Relaxed structures from a DFT study of a free-standing (-201) film of 6 cation layers cut from β (C2/m) Ga2O3; indexed on a 12.2 × 3.0 × 5.8 Å cell, 2×1 cell, with 1 H2O taken up on each face per 45 Å² cell

They can include metastable forms, forms that only their symmetry keeps from distorting, and reference structures, such as a clean host or a free molecule. Many lattices were held, and may come from another functional. Learned potentials proposed many of the starting structures, and made any amorphous part.

A film (24 Ga, 4 H and 38 O atoms), relaxed in r2SCAN+rVV10:
66
Lattice="6.0842 0 0 1.521 7.3714 0 0 0 32.1" pbc="T T F"
H 1.561 5.113 7.009
O 1.563 4.381 7.63
Ga 1.542 4.911 9.339
H 3.031 1.037 9.368
O 2.998 5.975 9.841
O 6.152 5.954 9.843
O 3.048 0.926 10.327
Ga 4.57 5.188 10.281
O 6.09 0.955 10.383
O 1.564 3.409 10.429
O 4.546 3.389 10.411
Ga 6.114 2.623 11.248
Ga 2.932 7.359 11.232
Ga 6.204 7.363 11.227
Ga 3.039 2.638 11.395
O 4.577 6.344 11.987
O 1.598 1.61 12.397
O 4.484 1.608 12.393
O 1.522 6.585 12.351
O 6.085 4.045 12.618
O 3.06 4.095 12.663
Ga 1.515 4.949 13.156
Ga 4.589 4.93 13.227
Ga 1.525 1.504 14.242
Ga 4.563 1.503 14.233
O 6.084 2.348 14.853
O 3.046 2.35 14.861
O 1.516 4.793 15.034
O 3.058 7.178 14.968
O 6.075 7.178 14.959
O 4.578 4.808 15.063
Ga 1.517 6.55 16.001
Ga 4.574 6.558 16.037
Ga 3.039 3.837 16.067
Ga 6.096 3.845 16.099
O 3.036 5.587 17.039
O 1.537 3.216 17.142
O 4.557 3.217 17.133
O 6.098 5.602 17.068
O 3.047 0.674 17.243
O 6.092 0.674 17.249
Ga 1.529 1.521 17.87
Ga 4.568 1.521 17.861
Ga 6.097 5.446 18.947
Ga 3.023 5.47 18.875
O 4.553 6.301 19.441
O 1.526 6.352 19.486
O 1.607 1.417 19.71
O 4.493 1.415 19.706
O 6.09 3.81 19.75
O 3.035 4.053 20.113
Ga 3.053 0.388 20.709
Ga 6.062 0.405 20.855
Ga 1.408 3.036 20.875
Ga 4.68 3.039 20.871
O 6.086 2.072 21.72
O 3.066 7.009 21.692
O 6.049 6.991 21.676
O 3.043 2.101 21.775
Ga 3.042 5.211 21.817
O 1.459 4.445 22.256
O 4.613 4.424 22.258
H 3.06 1.988 22.734
Ga 6.07 5.488 22.763
O 6.049 6.01 24.474
H 6.041 5.274 25.091

A film (24 Ga, 4 H and 38 O atoms), relaxed in r2SCAN+rVV10:
66
Lattice="6.0842 0 0 1.521 7.3714 0 0 0 31.4" pbc="T T F"
H 1.259 3.725 6.987
O 1.666 4.559 7.233
H 3.03 0.997 9.015
Ga 1.538 4.912 8.98
O 6.145 5.938 9.505
O 2.986 5.965 9.503
Ga 4.558 5.178 9.936
O 3.038 0.91 9.976
O 6.076 0.947 10.037
O 1.545 3.394 10.069
O 4.535 3.378 10.056
Ga 6.1 2.614 10.907
Ga 2.919 7.348 10.885
Ga 6.191 7.351 10.88
Ga 3.024 2.628 11.035
O 4.562 6.336 11.643
O 1.589 1.603 12.045
O 4.465 1.601 12.044
O 1.509 6.583 12.011
O 6.07 4.041 12.268
O 3.042 4.084 12.308
Ga 1.502 4.943 12.806
Ga 4.569 4.92 12.88
Ga 1.516 1.501 13.89
Ga 4.536 1.491 13.885
O 3.028 2.349 14.533
O 6.066 2.337 14.48
O 3.047 7.175 14.617
O 6.05 7.17 14.619
O 1.502 4.79 14.688
O 4.554 4.798 14.713
Ga 1.511 6.542 15.648
Ga 6.074 3.827 15.711
Ga 4.544 6.554 15.696
Ga 3.022 3.839 15.758
O 3.032 5.591 16.718
O 6.065 5.584 16.694
O 1.486 3.206 16.79
O 4.567 3.212 16.787
O 3.03 0.674 16.926
O 6.067 0.661 16.874
Ga 1.496 1.509 17.516
Ga 4.56 1.52 17.521
Ga 6.053 5.463 18.528
Ga 3.038 5.437 18.6
O 1.498 6.296 19.098
O 4.552 6.34 19.139
O 1.427 1.408 19.361
O 4.635 1.407 19.362
O 3.031 3.796 19.395
O 6.062 4.045 19.764
Ga 6.08 0.381 20.369
Ga 3.005 0.397 20.502
Ga 1.621 3.033 20.521
Ga 4.434 3.029 20.525
O 2.996 6.989 21.337
O 3.027 2.064 21.37
O 6.064 2.099 21.43
O 6.091 7.003 21.351
Ga 6.066 5.203 21.472
O 1.556 4.418 21.903
O 4.479 4.443 21.901
H 6.069 2.01 22.391
Ga 3.004 5.472 22.425
O 2.882 5.827 24.172
H 3.28 6.667 24.413
